Relaxed structures from a DFT study of MeOH adsorbed on bare β-Ga2O3(010)

They can include metastable forms and reference structures, such as a clean host or a free molecule. Learned potentials proposed many of the starting structures, and made any amorphous part.

A slab (CGa48H4O73), relaxed in r2SCAN+rVV10 with the first 40 atoms held:
126
Lattice="11.595 0 0 -2.9132 11.8541 0 0 0 25" pbc="T T F"
O 1.456 0.069 5.014
O 7.253 0.069 5.014
O 1.499 3.641 5.036
O 7.296 3.641 5.036
O 4.134 3.983 5
O 9.931 3.983 5
O -1.263 7.878 5.001
O 4.535 7.878 5.001
O 1.372 8.219 5.035
O 7.17 8.219 5.035
O 1.415 11.791 5.014
O 7.213 11.791 5.014
Ga 1.415 1.8 5.404
Ga 7.213 1.8 5.404
Ga -0.049 4.481 5.366
Ga 5.748 4.481 5.366
Ga 2.92 7.38 5.366
Ga 8.718 7.38 5.366
Ga 1.456 10.06 5.404
Ga 7.253 10.06 5.404
Ga 4.34 0.983 6.488
Ga 10.137 0.983 6.488
Ga 3.006 4.064 6.47
Ga 8.803 4.064 6.47
Ga -0.135 7.796 6.471
Ga 5.663 7.796 6.471
Ga -1.469 10.877 6.488
Ga 4.329 10.877 6.488
O 0.099 5.854 6.574
O 5.896 5.854 6.574
O 2.772 6.006 6.574
O 8.57 6.006 6.574
O 0.068 2.008 6.723
O 5.866 2.008 6.723
O 2.818 2.07 6.684
O 8.616 2.07 6.684
O 0.053 9.79 6.684
O 5.85 9.79 6.684
O 2.803 9.852 6.723
O 8.6 9.852 6.723
O 4.297 0.013 8.106
O 7.293 0.001 8.084
O 10.089 0 8.088
O 1.557 3.877 8.124
O 7.352 3.884 8.127
O 4.182 4.079 8.052
O 9.979 4.072 8.059
O -1.321 7.787 8.056
O 4.481 7.797 8.063
O 1.302 7.984 8.124
O 7.106 7.985 8.132
O -1.417 11.846 8.093
Ga 7.125 1.91 8.245
Ga 0.004 4.917 8.194
Ga 5.799 4.928 8.199
Ga 2.86 6.949 8.189
Ga 8.655 6.935 8.194
Ga 1.543 9.962 8.236
Ga 7.345 9.952 8.243
Ga 1.33 1.902 8.252
Ga 2.995 4.028 9.542
Ga -0.141 7.82 9.541
Ga 4.317 1.02 9.642
Ga 10.12 1.012 9.599
Ga 8.795 4.013 9.552
Ga 5.658 7.847 9.557
Ga -1.449 10.85 9.613
Ga 4.343 10.857 9.595
O 0.151 1.843 9.747
O 5.946 1.853 9.731
O 2.764 2.052 9.663
O 8.569 2.05 9.656
O 0.033 5.92 9.712
O 2.827 5.943 9.698
O 5.834 5.948 9.71
O 8.63 5.925 9.705
O 0.103 9.791 9.675
O 5.896 9.807 9.681
O 2.741 9.965 9.73
O 8.528 9.996 9.739
O 4.257 3.965 11.021
O 1.513 3.857 11.106
O 7.307 3.862 11.099
O 10.055 3.91 11.079
O -1.392 7.923 11.066
O 1.376 7.988 11.134
O 4.389 7.967 11.115
O 7.161 8.002 11.122
O 4.234 0.029 11.213
O 10.005 0.071 11.22
O -1.353 11.767 11.239
O 4.408 11.76 11.234
Ga 1.343 1.866 11.349
Ga 7.041 1.875 11.348
Ga -0.006 4.927 11.312
Ga 5.786 4.942 11.3
Ga 2.889 6.875 11.316
Ga 8.677 6.899 11.303
Ga 1.517 9.965 11.268
Ga 7.362 9.994 11.325
Ga 10.153 1.464 12.409
Ga 2.955 4.086 12.371
Ga 8.699 4.125 12.387
Ga -0.052 7.701 12.383
Ga 5.77 7.708 12.401
Ga 4.292 10.338 12.377
Ga -1.502 10.405 12.454
Ga 4.329 1.214 12.647
O 2.834 2.265 12.72
O 0.175 1.936 12.796
O 5.898 2.008 12.76
O 8.601 2.289 12.77
O 2.881 5.821 12.781
O 8.666 5.857 12.78
O -0.005 5.977 12.785
O 5.801 5.98 12.783
O 0.031 9.531 12.77
O 5.828 9.54 12.806
O 8.472 9.911 12.807
O 2.635 9.977 12.832
H 1.865 10.941 13.673
O 1.331 11.745 14.074
H 5.809 0.708 15.197
C 4.814 0.283 15.341
H 4.157 1.031 15.779
H 1.941 11.261 15.986

A slab (CGa48H4O73), relaxed in r2SCAN+rVV10 with the first 40 atoms held:
126
Lattice="11.595 0 0 -2.9132 11.8541 0 0 0 25" pbc="T T F"
O 1.456 0.069 5.014
O 7.253 0.069 5.014
O 1.499 3.641 5.036
O 7.296 3.641 5.036
O 4.134 3.983 5
O 9.931 3.983 5
O -1.263 7.878 5.001
O 4.535 7.878 5.001
O 1.372 8.219 5.035
O 7.17 8.219 5.035
O 1.415 11.791 5.014
O 7.213 11.791 5.014
Ga 1.415 1.8 5.404
Ga 7.213 1.8 5.404
Ga -0.049 4.481 5.366
Ga 5.748 4.481 5.366
Ga 2.92 7.38 5.366
Ga 8.718 7.38 5.366
Ga 1.456 10.06 5.404
Ga 7.253 10.06 5.404
Ga 4.34 0.983 6.488
Ga 10.137 0.983 6.488
Ga 3.006 4.064 6.47
Ga 8.803 4.064 6.47
Ga -0.135 7.796 6.471
Ga 5.663 7.796 6.471
Ga -1.469 10.877 6.488
Ga 4.329 10.877 6.488
O 0.099 5.854 6.574
O 5.896 5.854 6.574
O 2.772 6.006 6.574
O 8.57 6.006 6.574
O 0.068 2.008 6.723
O 5.866 2.008 6.723
O 2.818 2.07 6.684
O 8.616 2.07 6.684
O 0.053 9.79 6.684
O 5.85 9.79 6.684
O 2.803 9.852 6.723
O 8.6 9.852 6.723
O 4.292 0.001 8.088
O 10.094 0.014 8.107
O 1.558 3.884 8.123
O 7.352 3.877 8.127
O 4.183 4.072 8.061
O 9.978 4.077 8.051
O -1.316 7.797 8.062
O 4.477 7.789 8.057
O 1.307 7.985 8.13
O 7.1 7.985 8.125
O 4.38 11.848 8.089
O -1.417 11.851 8.088
Ga 1.33 1.909 8.241
Ga 0.002 4.923 8.197
Ga 5.801 4.92 8.196
Ga 2.857 6.937 8.193
Ga 8.658 6.948 8.19
Ga 1.546 9.952 8.241
Ga 7.343 9.963 8.237
Ga 7.126 1.903 8.252
Ga 8.793 4.025 9.543
Ga 5.657 7.823 9.543
Ga 4.322 1.013 9.6
Ga 10.12 1.022 9.644
Ga 2.996 4.019 9.554
Ga -0.14 7.84 9.557
Ga 4.346 10.848 9.603
Ga -1.455 10.856 9.603
O 0.15 1.862 9.722
O 8.561 2.049 9.666
O 2.771 2.051 9.658
O 0.039 5.942 9.706
O 2.84 5.933 9.707
O 5.829 5.924 9.716
O 8.615 5.938 9.695
O 0.099 9.807 9.684
O 5.901 9.792 9.676
O 2.728 9.994 9.737
O 8.538 9.966 9.733
O 5.951 1.836 9.751
O 10.054 3.967 11.02
O 7.312 3.847 11.113
O 1.522 3.873 11.091
O 4.264 3.908 11.079
O 4.402 7.939 11.075
O -1.412 7.95 11.102
O 1.352 8 11.119
O 7.174 7.992 11.137
O 10.041 0.038 11.216
O 4.205 0.074 11.219
O 4.448 11.749 11.235
O -1.393 11.767 11.238
Ga 1.259 1.884 11.331
Ga 7.151 1.852 11.35
Ga -0.009 4.94 11.301
Ga 5.797 4.923 11.311
Ga 2.875 6.907 11.306
Ga 8.682 6.868 11.313
Ga 1.538 9.994 11.315
Ga 7.319 9.974 11.271
Ga 4.364 1.465 12.412
Ga 2.908 4.129 12.388
Ga 8.755 4.079 12.374
Ga -0.044 7.71 12.398
Ga 5.75 7.695 12.385
Ga -1.524 10.374 12.414
Ga 4.271 10.356 12.413
Ga 10.155 1.225 12.657
O 0.114 2.041 12.733
O 8.642 2.256 12.727
O 5.991 1.904 12.805
O 2.816 2.295 12.768
O 8.674 5.816 12.78
O 2.875 5.862 12.78
O 0.004 5.982 12.781
O 5.793 5.972 12.785
O 0.007 9.544 12.798
O 5.819 9.524 12.788
O 2.649 9.898 12.798
O 8.413 9.99 12.845
H 7.601 10.931 13.735
O 7.165 11.794 14.105
H 8.044 0.172 14.495
C 6.031 11.618 14.97
H 5.906 10.56 15.185
H 9.122 0.319 15.89
